CaPt2Zn3 (P6/mmm)

This crystal was built from SrPt2Zn3 (P6/mmm; itself a constructed crystal) by replacing Sr by Ca.

Method
Structure relaxed by r2SCAN in a DFT program. Relaxed separately: the hybrid HSE06.

Computing times, on virtual CPUs of a shared AMD EPYC server
Method | k-points | One run
r2SCAN | 7×7×9 | 30 s on 1 CPU
r2SCAN+D3(BJ) | 7×7×9 | 26 s on 1 CPU
HSE06 | 6×6×7 | 34 s on 4 CPUs
One run is the wall time to compute the 6-atom cell from scratch, at fixed geometry with those k-points, plus any analysis of its bands, orbitals and charges, which differs between methods.

The plasma energy is the unscreened one, from the bands' slopes on the Fermi surface, which was sampled on a fine grid of its own, and not on the k-mesh. It is not the plasmon's energy, which is shifted by transitions between bands. Among metals that have been measured, Drude fits to optical data mostly come within 10% of such values for simple and noble metals. They are up to about 40% lower for transition metals and their compounds, and lower still for strongly correlated ones. The mean over directions is a root mean square, and can be far from the value in any one direction: here the values in the basal plane and along c differ by a factor of up to 1.7. Spin-orbit coupling can matter with Pt: in tests on metals with 5d elements, it lowered the plasma energy by 5% typically and 17% at most. The resistivity is only the part that phonons cause in a perfect, ordered crystal, by the Boltzmann equation with harmonic phonons and no thermal expansion. In tests, half of 74 compounds measured 1.1 to 2 times r2SCAN's value, or 1.2 to 2.1 times PBEsol's, in part from their defects. A quarter measured more, carbides often several times as much, and a few about a third less than was computed. Spin-orbit coupling is left out, and can matter with Pt: in tests with Ta, W, Re, Ir and Pt, leaving it out put the resistivity 4 to 36% low. The mean over directions is the inverse of the mean conductivity, and is near a polycrystal's value. HSE06 tends to make a metal's bands too wide and its moments too large, so a GGA is often nearer to measurement.

Structure
{"space_group": "P6/mmm (No. 191)", "abc_angstrom": [5.369, 5.369, 4.168], "angles": [90, 90, 120], "sites": [["Zn", "3g", 0, 0.5, 0.5], ["Ca", "1a", 0, 0, 0], ["Pt", "2c", 0.3333, 0.6667, 0]]}

Properties
Formation energy (eV/atom): r2SCAN gives −0.701, HSE06 gives −0.728
Volume per atom (Å³): r2SCAN gives 17.34, HSE06 gives 17.73
Resistivity from phonons at 300 K (mean over directions), in μΩ cm: r2SCAN gives 9.8
Drude plasma energy (mean over directions), in eV: r2SCAN gives 6.32

It has no band gap in r2SCAN. It has none in HSE06 either.

Stability
At 0 K, r2SCAN finds no imaginary vibration in a supercell of 72 atoms.